Relaxed point defects in Mg2Ni3Pt (P63/mmc)

Each is one defect in a periodic cell, named by the atoms that it adds and removes. Nearby atoms may have rearranged, and its site needn't be the most stable one. Unless it was free, the lattice is the bulk crystal's, which may come from another functional.

One Mg vacancy (Mg31Ni48Pt16, net moment 4.9 μB), relaxed in r2SCAN:
95
Lattice="-9.5481 0 0 4.774 -8.2689 0 0 0 16.7462" pbc="T T T"
Ni -3.57 -6.208 0.016
Ni 3.57 -6.208 0.016
Ni -4.774 -4.123 0.016
Mg -2.378 -4.129 1.489
Mg 2.378 -4.129 1.489
Mg -4.774 0 1.513
Mg 0 -0.01 1.489
Pt -4.774 -5.513 2.098
Pt 0 -5.508 2.102
Pt -7.165 -1.38 2.102
Pt -2.383 -1.38 2.102
Mg -2.389 -6.89 2.627
Mg 2.389 -6.89 2.627
Mg -4.774 -2.758 2.627
Mg 0 -2.756 2.628
Ni -4.774 -6.934 4.18
Ni 0 -6.933 4.184
Ni -6.005 -4.802 4.18
Ni -3.543 -4.802 4.18
Ni -1.23 -4.802 4.187
Ni 1.23 -4.802 4.187
Ni -7.162 -2.799 4.187
Ni -2.386 -2.799 4.187
Ni -8.392 -0.668 4.187
Ni -5.931 -0.668 4.184
Ni -3.617 -0.668 4.184
Ni -1.157 -0.668 4.187
Mg -2.388 -6.89 5.74
Mg 2.388 -6.89 5.74
Mg -4.774 -2.757 5.74
Mg 0 -2.756 5.742
Pt -4.774 -5.513 6.264
Pt 0 -5.514 6.272
Pt -7.16 -1.378 6.272
Pt -2.388 -1.378 6.272
Mg -2.386 -4.134 6.854
Mg 2.386 -4.134 6.854
Mg -4.774 0 6.853
Mg 0 -0.001 6.854
Ni -2.389 -8.268 8.377
Ni 2.389 -8.268 8.377
Ni -5.966 -6.201 8.368
Ni -3.582 -6.201 8.368
Ni -1.195 -6.2 8.377
Ni 1.195 -6.2 8.377
Ni -4.774 -4.136 8.368
Ni 0 -4.135 8.38
Ni -5.968 -2.069 8.377
Ni -3.58 -2.069 8.377
Ni -1.194 -2.067 8.38
Ni 1.194 -2.067 8.38
Mg -4.774 -8.251 9.909
Mg -7.146 -4.143 9.909
Mg -2.402 -4.143 9.909
Mg -4.774 0 9.899
Pt -2.4 -6.883 10.478
Pt 2.4 -6.883 10.478
Pt -4.774 -2.772 10.478
Pt 0 -2.756 10.481
Mg 0 -5.508 11.017
Mg -7.165 -1.38 11.017
Mg -2.383 -1.38 11.017
Mg -4.774 -5.513 11.187
Ni -1.155 -7.602 12.542
Ni 1.155 -7.602 12.542
Ni -4.774 -1.334 12.542
Ni -3.602 -7.617 12.569
Ni 3.602 -7.617 12.569
Ni -2.366 -5.475 12.569
Ni 2.366 -5.475 12.569
Ni -1.228 -3.465 12.569
Ni 1.228 -3.465 12.569
Ni -6.011 -3.446 12.569
Ni -3.537 -3.446 12.569
Ni 0 -1.338 12.569
Mg 0 -5.483 14.139
Mg -7.186 -1.393 14.139
Mg -2.362 -1.393 14.139
Pt -2.342 -6.916 14.639
Pt 2.342 -6.916 14.639
Pt -4.774 -2.705 14.639
Pt 0 -2.756 14.655
Mg -4.774 -8.081 15.129
Mg -6.998 -4.228 15.129
Mg -2.55 -4.228 15.129
Mg -4.774 0 15.211
Ni -1.195 -6.196 16.744
Ni 1.195 -6.196 16.744
Ni 0 -4.135 16.729
Ni -5.972 -2.071 16.744
Ni -3.576 -2.071 16.744
Ni -1.194 -2.067 16.729
Ni 1.194 -2.067 16.729
Ni -7.167 -0.002 16.744
Ni -2.381 -0.002 16.744
